Relaxed structures: R-3m Ba3Nb2O8(0001) on R-3m RbDyO2(0001)

2 cells of Ba3Nb2O8(0001) on 6 of RbDyO2(0001), with [1-210] along [1-100]; the film is strained by +0.0% and +0.0% in the plane and +0.2% along its normal. The learned potential PET-MAD placed the film on the substrate, for up to three pairs of terminations. DFT then relaxed up to 6 Å on each side of the interface, with the rest of the substrate held and the rest of the film rigid, and the same atoms of each slab alone.

The interface (18 Ba, 18 Dy, 12 Nb, 84 O and 18 Rb atoms), relaxed in r2SCAN+rVV10:
150
Lattice="-5.1997 -3.002 0 5.1997 -9.0061 0 0 0 53.76" pbc="T T F"
Rb 1.603 -9.084 6.751
Rb -0.13 -6.082 6.751
Rb -1.863 -3.079 6.751
O 3.398 -10.044 8.587
O 1.665 -7.042 8.587
O -0.069 -4.04 8.587
O 0.041 -9.98 8.697
O -1.693 -6.978 8.697
O -3.426 -3.976 8.697
Dy 3.473 -7.999 9.681
Dy 1.74 -4.997 9.681
Dy 0.006 -1.995 9.681
Dy 1.717 -11.014 9.829
Dy -0.016 -8.012 9.829
Dy -1.749 -5.01 9.829
O 1.754 -8.991 10.95
O 5.16 -9.027 10.898
O 0.02 -5.989 10.95
O 3.427 -6.024 10.898
O -1.713 -2.987 10.95
O 1.694 -3.022 10.898
Rb 0 -10.007 12.996
Rb -1.733 -7.005 12.996
Rb 1.733 -7.005 12.996
Rb -3.466 -4.003 12.996
Rb 0 -4.003 12.996
Rb -1.733 -1.001 12.996
O 0 -8.005 15.09
O 3.466 -8.005 15.09
O -1.733 -5.003 15.09
O 1.733 -5.003 15.09
O -3.466 -2.001 15.09
O 0 -2.001 15.09
Dy 1.733 -9.006 16.234
Dy 0 -6.004 16.234
Dy 3.466 -6.004 16.234
Dy -1.733 -3.002 16.234
Dy 1.733 -3.002 16.234
Dy 0 0 16.234
O 0 -10.007 17.378
O -1.733 -7.005 17.378
O 1.733 -7.005 17.378
O -3.466 -4.003 17.378
O 0 -4.003 17.378
O -1.733 -1.001 17.378
Rb 0 -8.005 19.472
Rb 3.466 -8.005 19.472
Rb -1.733 -5.003 19.472
Rb 1.733 -5.003 19.472
Rb -3.466 -2.001 19.472
Rb 0 -2.001 19.472
O -3.469 -5.965 21.545
O -0.001 -6.008 21.517
O 0.006 -12 21.648
O -1.709 -9.025 21.554
O 1.732 -9.039 21.59
O -1.763 -2.98 21.599
Dy -1.752 -7.003 22.646
Dy 1.749 -7.034 22.646
Dy 0.004 -3.972 22.633
Dy 0.016 -10.023 22.798
Dy 3.471 -9.985 22.795
Dy -3.491 -3.998 22.798
O -0.001 -7.989 23.845
O -1.718 -5.021 23.812
O 1.746 -5 23.757
O 3.397 -7.978 23.887
O 0.008 -2.065 23.864
O 1.76 -10.948 23.968
Rb 0.055 -5.947 25.464
Rb -1.699 -3.077 25.717
Rb 3.438 -5.964 25.757
Ba 1.829 -9.277 26.671
Ba 1.603 -2.78 27.138
O -0.135 -7.717 27.666
O 3.896 -7.747 27.721
O -3.663 -2.851 27.683
O -1.205 -4.906 27.913
O -0.772 -1.659 27.895
O 1.721 -5.351 27.982
Nb 5.04 -8.998 28.419
Nb 0.104 -6.09 28.511
O 1.776 -9.167 29.61
O -3.555 -5.816 29.647
Ba -1.971 -2.996 29.921
Ba -1.607 -9.041 29.955
O -0.033 -11.786 30.242
O -0.013 -6.392 30.308
Nb 1.707 -9.018 31.443
Nb 1.694 -3.002 31.475
O -0.042 -9.018 32.094
O 2.574 -7.508 32.097
O -2.626 -4.506 32.097
O 2.576 -4.517 32.096
O -0.042 -3.013 32.094
O -2.624 -1.515 32.096
Ba 5.17 -9.014 32.794
Ba -0.03 -6.012 32.794
Ba 3.435 -6.012 34.194
Ba -1.764 -3.01 34.194
O 0.826 -10.519 34.892
O 3.446 -9.014 34.888
O 0.828 -7.509 34.889
O -1.753 -6.012 34.888
O 0.826 -4.514 34.892
O 0.828 -1.505 34.889
Nb 1.704 -9.014 35.515
Nb 1.704 -3.01 35.515
O 3.433 -6.011 36.76
O -1.767 -3.009 36.76
Ba 5.168 -9.014 37.057
Ba -0.032 -6.012 37.057
O 1.705 -9.013 37.355
O 1.705 -3.009 37.355
Nb 3.434 -6.013 38.6
Nb -1.765 -3.011 38.6
O -0.892 -7.508 39.225
O 4.309 -7.519 39.225
O 1.691 -6.016 39.222
O -0.891 -4.517 39.225
O -3.508 -3.013 39.222
O -0.892 -1.504 39.225
Ba 1.703 -9.014 39.922
Ba 1.703 -3.01 39.922
Ba 5.169 -9.014 41.322
Ba -0.031 -6.012 41.322
O 2.562 -10.511 42.018
O -0.02 -9.014 42.016
O 2.56 -7.517 42.021
O -2.64 -4.514 42.021
O 2.562 -4.507 42.018
O -0.02 -3.01 42.016
Nb 3.437 -6.012 42.63
Nb -1.763 -3.01 42.63
O 5.174 -9.015 43.839
O -0.026 -6.013 43.839
Ba 1.698 -9.011 44.281
Ba 1.698 -3.007 44.281
O 3.439 -6.015 44.491
O -1.76 -3.013 44.491
Nb 5.169 -9.014 45.695
Nb -0.031 -6.012 45.695
O 0.83 -10.522 46.342
O 3.443 -9.018 46.334
O 0.824 -7.51 46.339
O -1.757 -6.016 46.334
O 0.83 -4.518 46.342
O 0.824 -1.506 46.339
Ba 3.441 -5.999 46.878
Ba -1.759 -2.997 46.878

The strained slab of R-3m Ba3Nb2O8(0001) alone (18 Ba, 12 Nb and 48 O atoms), relaxed in r2SCAN+rVV10:
78
Lattice="-5.1997 -3.002 0 5.1997 -9.0061 0 0 0 33.6" pbc="T T F"
Ba 1.659 -8.925 7.005
Ba 1.782 -3.189 6.96
O -0.289 -1.689 7.382
O 4.004 -7.823 7.518
O 1.62 -5.8 7.548
O -1.211 -4.748 7.508
O -0.71 -7.665 7.552
O -3.478 -2.432 7.752
Nb -0.097 -6.045 8.194
Nb 0.025 -0.047 8.159
O 1.591 -8.87 9.421
O 1.627 -3.118 9.4
Ba 3.413 -6.069 9.645
Ba -1.59 -2.973 9.627
O -0.153 -5.978 10.032
O -0.249 -0.24 9.981
Nb 1.704 -3.027 11.247
Nb 1.698 -9.02 11.255
O -0.042 -9.032 11.861
O 2.574 -7.522 11.864
O -2.626 -4.52 11.864
O 2.575 -4.531 11.863
O -0.042 -3.027 11.861
O -2.624 -1.529 11.863
Ba -0.03 -6.026 12.56
Ba -0.03 -0.022 12.56
Ba 3.435 -6.026 13.96
Ba -1.765 -3.024 13.96
O 0.826 -10.533 14.659
O 3.446 -9.028 14.655
O 0.828 -7.523 14.656
O -1.753 -6.026 14.655
O 0.826 -4.529 14.659
O 0.828 -1.519 14.656
Nb 1.704 -9.028 15.282
Nb 1.704 -3.024 15.282
O 3.433 -6.025 16.526
O -1.767 -3.023 16.526
Ba -0.032 -6.026 16.824
Ba -0.032 -0.022 16.824
O 1.705 -9.027 17.122
O 1.705 -3.023 17.122
Nb 3.434 -6.027 18.366
Nb -1.766 -3.025 18.366
O -0.893 -7.522 18.992
O 4.309 -7.533 18.992
O 1.691 -6.03 18.989
O -0.891 -4.531 18.992
O -3.509 -3.027 18.989
O -0.893 -1.518 18.992
Ba 1.703 -9.028 19.689
Ba 1.703 -3.024 19.689
Ba -0.031 -6.026 21.089
Ba -0.031 -0.022 21.089
O 2.561 -10.525 21.785
O -0.02 -9.028 21.783
O 2.559 -7.531 21.788
O -2.64 -4.529 21.788
O 2.561 -4.521 21.785
O -0.02 -3.024 21.783
Nb 3.436 -6.026 22.397
Nb -1.763 -3.024 22.397
O -0.026 -6.027 23.606
O -0.026 -0.023 23.606
Ba 1.698 -9.025 24.047
Ba 1.698 -3.021 24.047
O 3.439 -6.029 24.258
O -1.761 -3.027 24.258
Nb -0.031 -6.026 25.462
Nb -0.031 -0.022 25.462
O 0.83 -10.536 26.109
O 3.442 -9.032 26.1
O 0.823 -7.524 26.106
O -1.757 -6.03 26.1
O 0.83 -4.532 26.109
O 0.824 -1.52 26.106
Ba 3.441 -6.013 26.645
Ba -1.759 -3.011 26.645
